Relaxed structures: P63/mmc Hf(0001) on P63/mmc AuSn(10-10)

8 cells of Hf(0001) on 3 of AuSn(10-10), with [1-100] along [0001]; the film is strained by +2.1% and +1.3% in the plane and −0.6% along its normal. The learned potential PET-MAD placed the film on the substrate, for up to three pairs of terminations. DFT then relaxed up to 6 Å on each side of the interface, with the rest of the substrate held and the rest of the film rigid, and the same atoms of each slab alone.

The interface (Au24Hf40Sn24), relaxed in r2SCAN+rVV10:
88
Lattice="0 5.5855 0 -13.0029 0 0 0 0 38.4" pbc="T T F"
Sn -12.984 1.395 6.531
Sn -8.649 1.395 6.531
Sn -4.315 1.395 6.531
Au -10.816 2.8 7.673
Au -6.482 2.8 7.673
Au -2.148 2.8 7.673
Au -10.818 5.575 7.681
Au -6.484 5.575 7.681
Au -2.15 5.575 7.681
Sn -12.985 4.188 8.787
Sn -8.65 4.188 8.787
Sn -4.316 4.188 8.787
Sn -10.835 1.397 10.169
Sn -6.501 1.397 10.169
Sn -2.167 1.397 10.169
Au -8.669 0 11.328
Au -4.334 0 11.328
Au 0 0 11.328
Au -8.669 2.793 11.328
Au -4.334 2.793 11.328
Au 0 2.793 11.328
Sn -10.836 4.189 12.579
Sn -6.501 4.189 12.579
Sn -2.167 4.189 12.579
Sn -8.669 1.396 13.83
Sn -4.334 1.396 13.83
Sn 0 1.396 13.83
Au -2.169 5.54 14.944
Au -10.838 2.813 14.958
Au -6.481 2.824 14.956
Au -10.936 5.561 15.126
Au -6.43 5.575 15.132
Au -2.171 2.783 15.355
Sn -8.666 3.91 16.3
Sn -4.354 4.273 16.624
Sn 0.001 4.262 16.639
Sn -10.964 1.55 17.415
Sn -6.479 1.571 17.422
Sn -2.188 0.873 17.55
Au -8.715 0.153 18.232
Sn -2.218 2.918 19.535
Sn -10.802 4.52 19.545
Sn -6.619 4.523 19.544
Au -3.875 5.137 19.6
Au -0.547 5.13 19.61
Au -12.079 2.004 19.877
Au -5.347 2.006 19.875
Au -8.717 2.336 19.922
Hf -8.714 0.183 21.87
Hf -2.213 0.333 21.877
Hf -3.862 3.089 22.022
Hf -0.564 3.09 22.02
Hf -11.972 0.233 22.068
Hf -5.455 0.234 22.066
Hf -10.347 3.03 22.093
Hf -7.082 3.029 22.091
Hf -10.286 1.138 24.414
Hf -7.142 1.138 24.413
Hf -3.806 1.194 24.41
Hf -0.621 1.195 24.409
Hf -8.714 4.013 24.444
Hf -2.213 4.043 24.392
Hf -11.984 3.945 24.473
Hf -5.446 3.946 24.473
Hf -11.965 0.251 26.936
Hf -8.715 0.251 26.936
Hf -5.464 0.251 26.936
Hf -2.213 0.251 26.936
Hf -10.34 3.044 26.936
Hf -7.089 3.044 26.936
Hf -3.839 3.044 26.936
Hf -0.588 3.044 26.936
Hf -10.34 1.168 29.488
Hf -7.089 1.168 29.488
Hf -3.839 1.168 29.488
Hf -0.588 1.168 29.488
Hf -11.966 3.961 29.488
Hf -8.715 3.961 29.488
Hf -5.464 3.961 29.488
Hf -2.213 3.961 29.488
Hf -11.969 0.247 31.884
Hf -8.718 0.247 31.884
Hf -5.467 0.247 31.884
Hf -2.216 0.247 31.884
Hf -10.343 3.04 31.884
Hf -7.092 3.04 31.884
Hf -3.842 3.04 31.884
Hf -0.591 3.04 31.884

The strained slab of P63/mmc Hf(0001) alone (Hf40), relaxed in r2SCAN+rVV10:
40
Lattice="0 5.5855 0 -13.0029 0 0 0 0 23.04" pbc="T T F"
Hf -11.966 0.237 6.643
Hf -8.715 0.239 6.643
Hf -5.465 0.238 6.643
Hf -2.214 0.237 6.643
Hf -10.341 3.032 6.643
Hf -7.089 3.031 6.643
Hf -3.839 3.032 6.644
Hf -0.589 3.033 6.644
Hf -10.341 1.163 8.982
Hf -7.09 1.163 8.982
Hf -3.839 1.163 8.982
Hf -0.588 1.162 8.981
Hf -11.965 3.956 8.983
Hf -8.715 3.955 8.982
Hf -5.464 3.955 8.982
Hf -2.214 3.955 8.983
Hf -11.965 0.241 11.52
Hf -8.715 0.241 11.52
Hf -5.464 0.241 11.52
Hf -2.213 0.241 11.52
Hf -10.34 3.034 11.52
Hf -7.089 3.034 11.52
Hf -3.839 3.034 11.52
Hf -0.588 3.034 11.52
Hf -10.34 1.159 14.071
Hf -7.089 1.159 14.071
Hf -3.839 1.159 14.071
Hf -0.588 1.159 14.071
Hf -11.965 3.951 14.071
Hf -8.715 3.951 14.071
Hf -5.464 3.951 14.071
Hf -2.213 3.951 14.071
Hf -11.968 0.238 16.467
Hf -8.718 0.238 16.467
Hf -5.467 0.238 16.467
Hf -2.216 0.238 16.467
Hf -10.343 3.03 16.467
Hf -7.092 3.03 16.467
Hf -3.842 3.03 16.467
Hf -0.591 3.03 16.467
